Relaxed structures from a DFT study of the etch step (*N)2(*NH)SiF + PF5(g) → (*N)2SiF2···*NH(PF4) (PF5 adding across the Si-N back bond (to *NH)) on β-Si3N4(0001) with 6.0 NH2 and 6.0 NH per nm²

They can include metastable forms, forms that only their symmetry keeps from distorting, and reference structures, such as a clean host or a free molecule. Many lattices were held, and may come from another functional. Learned potentials proposed many of the starting structures, and made any amorphous part.

A slab (6 F, 43 H, 68 N, 1 P and 45 Si atoms), relaxed in r2SCAN+rVV10 with the first 60 atoms held:
163
Lattice="13.1581 0 0 -6.5791 11.3953 0 0 0 25" pbc="T T F"
H 10.907 0.976 6
H 6.859 1.361 6
H 1.971 1.461 6
H 4.328 4.775 6
H 0.28 5.159 6
H 8.55 5.26 6
H -2.251 8.573 6
H 6.859 8.958 6
H 1.971 9.058 6
H 4.546 1.866 6.36
H -0.657 2.727 6.36
H 9.269 3.005 6.359
H -2.033 5.664 6.36
H 5.922 6.525 6.36
H 2.689 6.803 6.359
H 4.546 9.463 6.36
H -0.657 10.323 6.36
H -3.89 10.602 6.359
N 8.772 0 7.197
Si 10.487 0.212 7.197
Si 7.731 1.379 7.197
Si 1.52 2.207 7.197
N -0.203 2.392 7.197
N 4.609 2.426 7.197
N 8.752 2.779 7.197
N 2.193 3.798 7.197
Si 3.908 4.011 7.197
Si 1.152 5.177 7.197
Si 8.099 6.006 7.197
N -1.97 6.225 7.197
N 6.376 6.191 7.197
N 2.173 6.577 7.197
N -4.386 7.597 7.197
Si -2.672 7.809 7.197
Si 7.731 8.975 7.197
Si 1.52 9.804 7.197
N -0.203 9.989 7.197
N 4.609 10.023 7.197
N -4.406 10.375 7.197
N 4.386 0 8.649
N 10.985 1.02 8.649
N 1.97 1.372 8.649
N 6.783 1.406 8.649
Si 5.059 1.591 8.649
Si -1.152 2.42 8.649
Si 9.251 3.586 8.649
N -2.193 3.799 8.649
N 4.406 4.818 8.649
N 0.203 5.205 8.649
N 8.549 5.171 8.649
Si -1.52 5.389 8.649
Si 5.427 6.218 8.649
Si 2.672 7.384 8.649
N 4.386 7.597 8.649
N -2.173 8.617 8.649
N 1.97 8.969 8.649
N 6.782 9.003 8.649
Si 5.059 9.188 8.649
Si -1.152 10.017 8.649
Si -3.908 11.183 8.649
Si 10.496 0.183 10.09
Si 7.751 1.37 10.092
N -0.217 2.395 10.084
N 4.623 2.422 10.092
N 8.754 2.787 10.088
N 2.195 3.787 10.138
Si 3.912 4.007 10.098
Si 1.158 5.176 10.103
Si 8.083 6.017 10.097
N -1.946 6.219 10.097
N 6.361 6.204 10.088
N 2.168 6.586 10.092
N -4.38 7.602 10.125
Si -2.66 7.803 10.107
Si 7.737 8.988 10.104
Si 1.502 9.792 10.106
N -0.22 9.989 10.096
N 4.626 10.008 10.094
N -4.405 10.4 10.103
N 2.205 11.379 10.121
Si 1.514 2.197 10.15
Si -1.259 2.441 11.44
N 10.995 1.004 11.541
N 6.825 1.365 11.539
Si 5.119 1.602 11.539
Si 9.204 3.614 11.548
N 4.382 4.852 11.525
Si 5.415 6.23 11.547
N 4.391 0.025 11.646
N 10.926 3.819 11.615
N 0.216 5.148 11.563
N 8.509 5.183 11.551
Si -1.499 5.394 11.56
Si 2.656 7.379 11.564
N -2.172 8.61 11.559
N 1.942 8.957 11.561
N 6.791 8.997 11.551
Si 5.076 9.185 11.56
Si -1.167 10.017 11.561
Si -3.907 11.184 11.577
N 1.93 1.37 11.652
N 4.373 7.607 11.653
F -0.261 2.52 12.693
N 4.802 2.594 12.886
N 8.739 2.729 12.927
N 6.408 6.22 12.936
N -2.008 6.254 12.941
N 2.165 6.459 12.926
N -0.157 10.014 12.94
N 4.572 10.066 12.932
N -4.437 10.317 12.937
Si 10.474 0.234 13.013
Si 7.733 1.354 13.016
Si 3.965 4.066 13.004
Si 1.167 5.067 13.021
Si 8.103 6.011 13.022
Si -2.685 7.833 13.03
Si 7.712 8.952 13.026
Si 1.536 9.796 13.022
N 2.263 3.72 13.186
N 8.769 7.592 13.173
N 2.2 11.385 13.179
Si 1.909 2.044 13.271
H 9.503 2.695 13.605
H -2.45 5.623 13.613
H 2.909 6.453 13.627
H 6.075 6.905 13.618
H 4.17 9.433 13.625
H 4.751 2.014 13.711
H -3.817 10.43 13.734
H -0.539 10.629 13.656
F 3.06 1.211 14.045
N 10.944 1.214 14.342
H 11.931 1.413 14.446
N 4.331 4.95 14.436
N 0.175 4.955 14.424
N 8.676 5.176 14.417
N -2.239 8.708 14.439
N 6.702 8.858 14.424
N 2.099 8.951 14.414
N 6.778 1.307 14.462
H -0.565 5.639 14.511
H 8.376 4.224 14.569
H 5.293 5.195 14.619
H 1.776 8.004 14.557
H -1.261 8.856 14.638
H 6.09 9.651 14.57
N 0.814 1.916 14.692
H 0.274 2.784 14.739
H 6.362 2.172 14.782
H 7.248 0.852 15.234
H 10.556 0.957 15.24
H 3.85 4.64 15.27
H 0.667 4.845 15.302
H 8.666 5.714 15.273
H -2.766 8.503 15.277
H 7.235 8.693 15.27
H 2.111 9.475 15.278
F -4.934 11.318 15.688
P 0.939 1.27 16.174
F -0.208 0.389 16.783
F 0.195 2.557 16.838
F 2.133 1.518 17.147
